Relaxed point defects in TiO2 (P42/mnm)

Each is one defect in a periodic cell, named by the atoms that it adds and removes. Nearby atoms may have rearranged, and its site needn't be the most stable one. Unless it was free, the lattice is the bulk crystal's, which may come from another functional.

Fe in place of one Ti atom (FeO52Ti25, charge -2, atomic moments summing to 3.9 μB), loosely relaxed in r2SCAN:
78
Lattice="9.1936 0 -2.9537 0 4.5968 -8.861 4.5968 9.1936 0" pbc="T T T"
Ti 11.514 11.497 -10.358
O 8.244 5.55 -10.251
Ti 6.916 6.872 -10.343
O 10.095 8.284 -10.335
O 8.306 10.082 -10.345
O 10.1 12.899 -10.331
Ti 9.196 4.589 -8.957
Ti 4.607 4.6 -8.854
O 1.423 6.014 -8.86
O 10.596 5.995 -8.856
O 3.207 7.803 -8.859
Ti 9.198 9.207 -8.881
O 6.007 10.587 -8.858
O 10.584 10.594 -8.864
O 7.805 12.381 -8.861
O 12.39 12.396 -8.864
O 5.968 6.014 -8.844
O 7.78 7.82 -8.846
Ti 4.609 9.177 -8.831
O 5.495 3.706 -7.39
O 3.689 5.49 -7.378
O 8.292 5.508 -7.375
Ti 2.279 6.881 -7.396
Ti 6.92 6.893 -7.391
O 5.495 8.299 -7.379
O 10.101 8.289 -7.384
O 3.703 10.101 -7.379
O 8.304 10.083 -7.381
O 12.885 10.104 -7.397
Ti 6.883 11.503 -7.376
Ti 11.505 11.48 -7.391
O 0.958 3.645 -7.3
Ti 9.201 4.607 -5.959
O 3.226 3.179 -5.887
O 7.778 3.221 -5.929
Ti 4.603 4.593 -5.894
O 5.997 5.996 -5.907
O 10.592 5.993 -5.91
O 3.203 7.797 -5.903
O 7.798 7.794 -5.907
Ti 4.594 9.183 -5.855
Ti 9.194 9.198 -5.92
O 6.017 10.569 -5.885
O 10.569 10.61 -5.927
O 12.838 10.144 -4.515
Ti 2.291 2.31 -4.423
Ti 6.914 2.286 -4.438
O 0.909 3.687 -4.417
O 5.491 3.707 -4.432
O 10.092 3.689 -4.434
O 3.694 5.501 -4.43
O 8.3 5.491 -4.435
Ti 2.302 6.894 -4.43
Ti 6.876 6.898 -4.424
Ti 11.516 6.907 -4.418
O 5.503 8.282 -4.439
O 10.106 8.3 -4.436
O 8.3 10.084 -4.424
O 5.991 1.409 -2.952
O 7.787 3.202 -2.955
Ti 9.184 4.611 -2.983
O 6.015 5.969 -2.968
O 10.588 5.987 -2.954
O 3.199 7.795 -2.958
O 7.827 7.776 -2.97
O 12.372 7.776 -2.954
Ti 9.186 9.189 -2.96
O 1.404 1.394 -2.95
O 3.211 3.196 -2.95
Ti 4.598 4.582 -2.932
Ti 4.6 9.199 -2.857
O 5.551 8.24 -1.564
O 3.695 0.891 -1.482
Ti 2.28 2.294 -1.457
O 5.489 3.708 -1.468
O 3.7 5.506 -1.479
Ti 6.878 6.915 -1.47
Fe 0.002 -0.001 0

Fe in place of one Ti atom (FeO52Ti25, charge +2), loosely relaxed in r2SCAN:
78
Lattice="9.1936 0 -2.9537 0 4.5968 -8.861 4.5968 9.1936 0" pbc="T T T"
O 8.353 5.461 -10.444
Ti 6.871 6.935 -10.352
O 10.103 8.285 -10.339
O 8.297 10.097 -10.325
Ti 11.516 11.554 -10.338
O 10.083 12.888 -10.334
Ti 4.609 4.616 -8.856
O 1.359 5.949 -8.859
O 6.026 5.972 -8.871
O 10.584 5.989 -8.88
O 3.179 7.774 -8.857
O 7.818 7.763 -8.873
O 5.982 10.589 -8.859
O 7.801 12.392 -8.856
O 12.404 12.404 -8.867
Ti 9.177 4.586 -8.809
Fe 0.147 4.739 -8.847
Ti 4.589 9.218 -8.849
Ti 9.224 9.199 -8.847
O 10.607 10.588 -8.849
O 0.874 3.753 -7.483
O 5.502 3.687 -7.367
O 3.703 5.502 -7.386
O 8.294 5.487 -7.381
Ti 6.885 6.911 -7.395
O 5.492 8.287 -7.383
O 10.092 8.285 -7.374
O 3.689 10.077 -7.376
O 8.29 10.09 -7.383
O 12.898 10.095 -7.366
Ti 6.931 11.486 -7.413
Ti 11.454 11.463 -7.356
Ti 11.447 6.848 -7.321
Ti 2.377 6.943 -7.303
O 3.157 3.217 -5.925
O 7.816 3.166 -5.879
Ti 4.618 4.607 -5.896
Ti 9.184 4.603 -5.872
O 5.994 5.999 -5.9
O 10.589 5.993 -5.891
O 3.2 7.79 -5.879
O 7.79 7.791 -5.906
Ti 4.597 9.217 -5.908
Ti 9.195 9.173 -5.888
O 5.969 10.615 -5.926
O 10.619 10.567 -5.885
Ti 2.278 2.283 -4.46
Ti 6.91 2.313 -4.394
O 0.896 3.696 -4.434
O 5.492 3.694 -4.427
O 10.099 3.701 -4.418
O 3.692 5.494 -4.423
O 8.29 5.5 -4.419
Ti 6.911 6.894 -4.437
Ti 11.547 6.947 -4.366
O 5.499 8.302 -4.418
O 10.073 8.288 -4.416
O 8.279 10.102 -4.436
O 8.346 0.87 -4.32
O 3.189 3.2 -2.971
O 7.8 3.205 -2.952
Ti 4.614 4.641 -2.952
Ti 4.611 9.183 -2.98
O 1.391 1.393 -2.923
O 5.99 1.393 -2.948
Ti 9.253 4.617 -2.934
O 5.975 6.021 -2.934
O 10.606 6.011 -2.942
O 3.205 7.803 -2.934
O 7.757 7.82 -2.931
O 12.423 7.824 -2.941
Ti 9.191 9.205 -2.947
O 3.688 0.908 -1.459
Ti 2.361 2.363 -1.532
O 5.496 3.69 -1.476
O 3.689 5.486 -1.473
Ti 6.924 6.874 -1.465
O 5.462 8.341 -1.366

Fe in place of one Ti atom (FeO52Ti25, charge +4), loosely relaxed in r2SCAN:
78
Lattice="9.1936 0 -2.9537 0 4.5968 -8.861 4.5968 9.1936 0" pbc="T T T"
Fe 13.552 13.702 -11.735
O 8.353 5.516 -10.457
Ti 6.826 6.993 -10.331
O 10.111 8.234 -10.346
O 8.334 10.065 -10.322
O 10.109 12.886 -10.346
Ti 11.43 11.418 -10.222
Ti 4.593 4.66 -8.875
O 6.037 5.976 -8.875
O 10.619 6.011 -8.883
O 3.112 7.716 -8.875
O 7.815 7.767 -8.863
Ti 4.516 9.228 -8.875
O 5.962 10.633 -8.891
O 7.832 12.381 -8.85
O 12.37 12.422 -8.88
Ti 9.27 4.588 -8.791
Ti 9.195 9.09 -8.809
O 10.6 10.577 -8.824
Ti 6.874 11.548 -7.456
O 5.503 3.721 -7.365
O 3.69 5.522 -7.407
O 8.29 5.489 -7.364
Ti 6.882 6.856 -7.357
O 5.48 8.286 -7.407
O 10.099 8.284 -7.356
O 3.685 10.073 -7.377
O 8.283 10.078 -7.399
O 12.884 10.134 -7.403
O 5.378 12.891 -7.411
Ti 11.49 6.894 -7.295
Ti 11.466 11.584 -7.349
Ti 2.458 7.016 -7.219
O 3.164 3.24 -5.952
O 7.811 3.17 -5.868
Ti 4.582 4.596 -5.898
Ti 9.097 4.59 -5.864
O 5.984 6.022 -5.89
O 10.583 5.994 -5.894
O 7.779 7.806 -5.896
Ti 4.724 9.219 -5.946
Ti 9.157 9.255 -5.903
O 5.999 10.617 -5.942
O 10.601 10.597 -5.893
O 3.235 7.828 -5.833
Ti 2.322 2.295 -4.484
Ti 6.828 2.281 -4.369
O 0.904 3.717 -4.436
O 5.482 3.731 -4.423
O 10.091 3.652 -4.417
O 3.688 5.516 -4.421
O 8.294 5.492 -4.406
Ti 11.394 6.852 -4.435
Ti 6.908 6.956 -4.43
O 5.486 8.34 -4.387
O 10.102 8.297 -4.42
O 8.288 10.113 -4.438
O 12.82 10.037 -4.307
O 1.372 1.439 -3.003
O 3.206 3.205 -2.984
O 7.788 3.21 -2.95
Ti 9.251 4.512 -2.96
Ti 4.641 4.704 -2.968
O 12.48 7.801 -2.989
Ti 4.494 9.317 -3.045
O 5.967 1.421 -2.924
O 10.608 6.004 -2.932
O 5.96 6.077 -2.901
O 3.223 7.803 -2.899
O 7.795 7.807 -2.938
Ti 9.227 9.15 -2.94
Ti 2.375 2.347 -1.621
O 3.718 0.912 -1.482
O 5.48 3.721 -1.47
O 3.65 5.473 -1.47
Ti 7.063 6.778 -1.471
O 5.637 8.582 -1.31
O 1.383 0.539 -0.524

Fe in place of one Ti atom (FeO52Ti25, charge -3, atomic moments summing to 4.8 μB), relaxed in r2SCAN:
78
Lattice="9.1936 0 -2.9537 0 4.5968 -8.861 4.5968 9.1936 0" pbc="T T T"
Ti 6.915 6.873 -10.352
Ti 11.517 11.501 -10.363
O 10.092 8.285 -10.336
O 8.307 10.086 -10.346
O 10.101 12.9 -10.331
O 8.245 5.55 -10.246
Ti 9.198 4.589 -8.952
Fe 0.002 4.597 -8.861
Ti 4.61 4.611 -8.856
O 1.419 6.007 -8.86
O 10.594 5.993 -8.857
O 3.208 7.801 -8.861
Ti 9.2 9.209 -8.881
O 6.011 10.58 -8.861
O 10.585 10.599 -8.862
O 7.803 12.377 -8.86
O 12.388 12.401 -8.858
O 5.972 6.016 -8.841
O 7.777 7.826 -8.848
Ti 4.604 9.173 -8.831
O 5.495 3.704 -7.391
O 3.689 5.488 -7.379
O 8.295 5.514 -7.373
Ti 2.277 6.881 -7.392
Ti 6.927 6.9 -7.387
O 5.496 8.296 -7.381
O 10.099 8.292 -7.383
O 3.706 10.1 -7.379
O 8.304 10.083 -7.381
O 12.887 10.101 -7.398
Ti 6.883 11.498 -7.374
Ti 11.499 11.488 -7.393
O 0.952 3.641 -7.297
Ti 9.206 4.605 -5.958
O 3.229 3.175 -5.894
O 7.776 3.23 -5.925
Ti 4.596 4.591 -5.896
O 6.001 5.993 -5.911
O 10.592 5.995 -5.907
O 3.203 7.795 -5.907
O 7.795 7.797 -5.903
Ti 4.59 9.185 -5.856
Ti 9.2 9.199 -5.918
O 6.019 10.56 -5.889
O 10.567 10.615 -5.92
O 12.844 10.149 -4.518
Ti 2.296 2.302 -4.422
Ti 6.912 2.291 -4.44
O 0.908 3.688 -4.416
O 5.491 3.707 -4.433
O 10.089 3.689 -4.435
O 3.696 5.498 -4.431
O 8.299 5.494 -4.433
Ti 2.301 6.894 -4.43
Ti 6.869 6.89 -4.427
Ti 11.519 6.909 -4.422
O 5.5 8.276 -4.441
O 10.106 8.302 -4.435
O 8.3 10.086 -4.422
O 1.407 1.389 -2.956
O 5.992 1.413 -2.954
O 3.209 3.19 -2.951
O 7.784 3.209 -2.953
Ti 9.191 4.617 -2.983
O 6.018 5.964 -2.966
O 10.587 5.989 -2.952
O 3.201 7.797 -2.957
O 7.823 7.773 -2.972
O 12.376 7.782 -2.954
Ti 9.185 9.178 -2.958
Ti 4.595 4.581 -2.933
Ti 4.597 9.201 -2.862
O 5.55 8.239 -1.567
O 3.694 0.89 -1.482
Ti 2.278 2.289 -1.451
O 5.488 3.704 -1.468
O 3.703 5.504 -1.478
Ti 6.879 6.916 -1.462

Fe in place of one Ti atom (FeO52Ti25, charge +3, atomic moments summing to 1 μB), loosely relaxed in r2SCAN:
78
Lattice="9.1936 0 -2.9537 0 4.5968 -8.861 4.5968 9.1936 0" pbc="T T T"
Fe 13.558 13.709 -11.736
O 8.336 5.525 -10.432
O 10.112 8.23 -10.351
Ti 6.834 6.99 -10.328
O 8.329 10.064 -10.326
O 10.104 12.887 -10.344
Ti 11.448 11.43 -10.233
Ti 4.582 4.658 -8.873
O 6.026 5.979 -8.875
O 10.615 6.013 -8.884
O 3.111 7.716 -8.876
O 7.813 7.766 -8.865
Ti 4.523 9.226 -8.877
O 5.965 10.625 -8.893
O 7.832 12.372 -8.852
O 12.364 12.428 -8.872
Ti 9.287 4.58 -8.815
Ti 9.196 9.1 -8.804
O 10.597 10.584 -8.837
Ti 6.844 11.563 -7.455
O 5.498 3.727 -7.372
O 3.685 5.521 -7.408
O 8.293 5.491 -7.37
Ti 6.883 6.849 -7.356
O 5.477 8.281 -7.408
O 10.1 8.283 -7.359
O 3.685 10.071 -7.373
O 8.287 10.069 -7.407
O 12.886 10.135 -7.4
Ti 11.458 11.587 -7.358
O 5.4 12.872 -7.388
Ti 11.485 6.883 -7.286
Ti 2.455 7.02 -7.212
O 3.178 3.227 -5.952
O 7.805 3.18 -5.879
Ti 4.583 4.58 -5.889
Ti 9.099 4.589 -5.876
O 5.984 6.019 -5.888
O 10.587 5.994 -5.882
O 7.773 7.805 -5.894
Ti 4.726 9.218 -5.942
Ti 9.16 9.267 -5.908
O 6.012 10.597 -5.934
O 10.582 10.611 -5.905
O 3.239 7.828 -5.832
Ti 2.319 2.289 -4.483
Ti 6.865 2.247 -4.383
O 10.085 3.649 -4.414
O 0.908 3.718 -4.435
O 5.485 3.726 -4.42
O 3.683 5.505 -4.423
O 8.294 5.49 -4.406
Ti 11.413 6.871 -4.413
Ti 6.898 6.967 -4.426
O 5.483 8.338 -4.384
O 10.099 8.296 -4.426
O 8.297 10.109 -4.43
O 12.816 10.055 -4.351
O 1.378 1.441 -3.016
O 3.207 3.2 -2.981
Ti 9.247 4.519 -2.96
Ti 4.65 4.693 -2.969
O 12.459 7.798 -2.978
Ti 4.477 9.32 -3.025
O 5.979 1.416 -2.923
O 7.783 3.212 -2.944
O 10.605 6.003 -2.934
O 5.957 6.074 -2.896
O 3.228 7.789 -2.917
O 7.793 7.804 -2.933
Ti 9.234 9.143 -2.942
Ti 2.364 2.343 -1.624
O 3.72 0.914 -1.487
O 5.474 3.717 -1.468
O 3.65 5.471 -1.469
Ti 7.058 6.781 -1.463
O 5.649 8.615 -1.301
O 1.385 0.588 -0.518
